Relaxed structures: P4/mmm MnPt(001) on Pm-3m CsCl(100)

2 cells of MnPt(001) on 2 of CsCl(100), with [100] along [011]; the film is strained by +2.4% and +2.4% in the plane and −2.7% along its normal. The learned potential PET-MAD placed the film on the substrate, for up to three pairs of terminations. DFT then relaxed up to 6 Å on each side of the interface, with the rest of the substrate held and the rest of the film rigid, and the same atoms of each slab alone.

The interface (10 Cl, 10 Cs, 16 Mn and 16 Pt atoms), relaxed in r2SCAN+rVV10:
52
Lattice="4.0925 4.0925 0 -4.0925 4.0925 0 0 0 48" pbc="T T F"
Cl 2.041 2.044 6.965
Cs 0.008 4.099 8.651
Cs -0.001 8.181 8.658
Cl 2.045 6.139 10.642
Cl 2.039 2.044 10.794
Cs 0 0 12.75
Cs 0 4.093 12.75
Cl -2.046 2.046 14.797
Cl 2.046 2.046 14.797
Cs 0 0 16.843
Cs 0 4.093 16.843
Cl -2.046 2.046 18.889
Cl 2.046 2.046 18.889
Cs 0 0 20.935
Cs 0 4.093 20.935
Cl -2.042 2.049 22.889
Cl -2.042 6.14 23.043
Cs -4.088 4.095 24.988
Cs 0.014 4.099 24.987
Cl -2.033 2.059 26.619
Mn 0.035 2.048 28.792
Mn -2.038 4.115 28.793
Mn 2.054 4.072 28.791
Mn -0.02 6.14 28.791
Pt -2.039 2.047 30.494
Pt -4.085 4.093 30.475
Pt 0.008 4.094 30.475
Pt -2.038 6.14 30.513
Mn 0.004 2.047 32.3
Mn -2.038 4.09 32.3
Mn 2.054 4.097 32.3
Mn 0.012 6.14 32.3
Pt -2.038 2.047 34.059
Pt -4.085 4.094 34.059
Pt 0.008 4.094 34.059
Pt -2.038 6.14 34.059
Mn 0.008 2.047 35.836
Mn -2.038 4.094 35.836
Mn 2.054 4.094 35.836
Mn 0.008 6.14 35.836
Pt -2.038 2.047 37.611
Pt -4.085 4.094 37.611
Pt 0.008 4.094 37.611
Pt -2.038 6.14 37.611
Mn 0.008 2.047 39.387
Mn -2.038 4.094 39.387
Mn 2.054 4.094 39.387
Mn 0.008 6.14 39.387
Pt -2.038 2.047 41.163
Pt -4.085 4.094 41.163
Pt 0.008 4.094 41.163
Pt -2.038 6.14 41.163

The strained slab of P4/mmm MnPt(001) alone (16 Mn and 16 Pt atoms), relaxed in r2SCAN+rVV10:
32
Lattice="4.0925 4.0925 0 -4.0925 4.0925 0 0 0 25.6" pbc="T T F"
Mn 0.028 2.057 6.637
Mn -2.018 4.104 6.637
Mn 2.074 4.104 6.637
Mn 0.028 6.15 6.637
Pt -2.018 2.057 8.333
Pt -4.064 4.104 8.333
Pt 0.028 4.104 8.333
Pt -2.018 6.15 8.333
Mn 0.028 2.057 10.148
Mn -2.018 4.104 10.148
Mn 2.074 4.104 10.148
Mn 0.028 6.15 10.148
Pt -2.018 2.057 11.912
Pt -4.064 4.104 11.912
Pt 0.028 4.104 11.912
Pt -2.018 6.15 11.912
Mn 0.028 2.057 13.688
Mn -2.018 4.104 13.688
Mn 2.074 4.104 13.688
Mn 0.028 6.15 13.688
Pt -2.018 2.057 15.464
Pt -4.064 4.104 15.464
Pt 0.028 4.104 15.464
Pt -2.018 6.15 15.464
Mn 0.028 2.057 17.24
Mn -2.018 4.104 17.24
Mn 2.074 4.104 17.24
Mn 0.028 6.15 17.24
Pt -2.018 2.057 19.016
Pt -4.064 4.104 19.016
Pt 0.028 4.104 19.016
Pt -2.018 6.15 19.016

The interface (10 Cl, 10 Cs, 16 Mn and 16 Pt atoms), relaxed in r2SCAN+rVV10:
52
Lattice="4.0925 4.0925 0 -4.0925 4.0925 0 0 0 48" pbc="T T F"
Cl 2.041 2.044 6.956
Cs 0.008 4.099 8.642
Cs -0.001 8.181 8.649
Cl 2.045 6.139 10.633
Cl 2.039 2.044 10.786
Cs 0 0 12.741
Cs 0 4.093 12.741
Cl -2.046 2.046 14.788
Cl 2.046 2.046 14.788
Cs 0 0 16.834
Cs 0 4.093 16.834
Cl -2.046 2.046 18.88
Cl 2.046 2.046 18.88
Cs 0 0 20.926
Cs 0 4.093 20.926
Cl -2.039 2.047 22.889
Cl 2.05 2.05 23.075
Cs -4.077 4.085 25.036
Cs 0.006 4.103 25.027
Cl -2.025 2.045 26.507
Pt 1.02 1.083 28.681
Pt -1.026 3.133 28.673
Pt 3.035 3.099 28.681
Pt 0.985 5.144 28.673
Mn -1.036 1.062 30.329
Mn -3.094 3.12 30.329
Mn 0.988 3.13 30.334
Mn -1.025 5.143 30.333
Pt 1.007 1.071 32.155
Pt -1.045 3.112 32.163
Pt 3.047 3.111 32.155
Pt 1.007 5.163 32.163
Mn -1.042 1.068 33.908
Mn -3.089 3.115 33.908
Mn 1.004 3.115 33.908
Mn -1.042 5.161 33.908
Pt 1.004 1.068 35.684
Pt -1.042 3.115 35.684
Pt 3.05 3.115 35.684
Pt 1.004 5.161 35.684
Mn -1.042 1.068 37.46
Mn -3.089 3.115 37.46
Mn 1.004 3.115 37.46
Mn -1.042 5.161 37.46
Pt 1.004 1.068 39.236
Pt -1.042 3.115 39.236
Pt 3.05 3.115 39.236
Pt 1.004 5.161 39.236
Mn -1.042 1.068 41.012
Mn -3.089 3.115 41.012
Mn 1.004 3.115 41.012
Mn -1.042 5.161 41.012

The strained slab of P4/mmm MnPt(001) alone (16 Mn and 16 Pt atoms), relaxed in r2SCAN+rVV10:
32
Lattice="4.0925 4.0925 0 -4.0925 4.0925 0 0 0 25.6" pbc="T T F"
Pt 1.004 1.07 6.679
Pt -1.042 3.116 6.679
Pt 3.05 3.116 6.679
Pt 1.004 5.162 6.679
Mn -1.042 1.07 8.316
Mn -3.088 3.116 8.316
Mn 1.004 3.116 8.316
Mn -1.042 5.162 8.316
Pt 1.004 1.07 10.164
Pt -1.042 3.116 10.164
Pt 3.05 3.116 10.164
Pt 1.004 5.162 10.164
Mn -1.042 1.07 11.912
Mn -3.088 3.116 11.912
Mn 1.004 3.116 11.912
Mn -1.042 5.162 11.912
Pt 1.004 1.07 13.688
Pt -1.042 3.116 13.688
Pt 3.05 3.116 13.688
Pt 1.004 5.162 13.688
Mn -1.042 1.07 15.464
Mn -3.088 3.116 15.464
Mn 1.004 3.116 15.464
Mn -1.042 5.162 15.464
Pt 1.004 1.07 17.24
Pt -1.042 3.116 17.24
Pt 3.05 3.116 17.24
Pt 1.004 5.162 17.24
Mn -1.042 1.07 19.016
Mn -3.088 3.116 19.016
Mn 1.004 3.116 19.016
Mn -1.042 5.162 19.016

The interface (10 Cl, 10 Cs, 16 Mn and 16 Pt atoms), relaxed in r2SCAN+rVV10:
52
Lattice="4.0925 4.0925 0 -4.0925 4.0925 0 0 0 50.4" pbc="T T F"
Cs 0.005 8.167 7.495
Cl -2.034 2.037 9.17
Cl -2.047 6.129 9.166
Cs 0.004 4.089 11.094
Cs -4.089 4.089 11.379
Cl -2.046 2.046 13.303
Cl 2.046 2.046 13.303
Cs 0 0 15.349
Cs 0 4.093 15.349
Cl -2.046 2.046 17.395
Cl 2.046 2.046 17.395
Cs 0 0 19.441
Cs 0 4.093 19.441
Cl -2.046 2.046 21.488
Cl 2.046 2.046 21.488
Cs 0.003 4.107 23.459
Cs 0.003 0.015 23.801
Cl -2.04 2.064 25.672
Cl 2.049 2.066 25.667
Cs 0.011 4.111 27.305
Pt 0.364 1.856 30.531
Pt -1.692 3.906 30.541
Pt 2.413 3.907 30.529
Pt 0.363 5.96 30.539
Mn -1.683 1.859 32.175
Mn -3.73 3.907 32.182
Mn 0.363 3.907 32.17
Mn -1.682 5.954 32.175
Pt 0.364 1.861 34.021
Pt -1.682 3.907 34.019
Pt 2.409 3.907 34.022
Pt 0.364 5.953 34.02
Mn -1.683 1.861 35.764
Mn -3.729 3.907 35.764
Mn 0.364 3.907 35.764
Mn -1.683 5.953 35.764
Pt 0.364 1.861 37.54
Pt -1.683 3.907 37.54
Pt 2.41 3.907 37.54
Pt 0.364 5.953 37.54
Mn -1.683 1.861 39.316
Mn -3.729 3.907 39.316
Mn 0.364 3.907 39.316
Mn -1.683 5.953 39.316
Pt 0.364 1.861 41.092
Pt -1.683 3.907 41.092
Pt 2.41 3.907 41.092
Pt 0.364 5.953 41.092
Mn -1.683 1.861 42.868
Mn -3.729 3.907 42.868
Mn 0.364 3.907 42.868
Mn -1.683 5.953 42.868
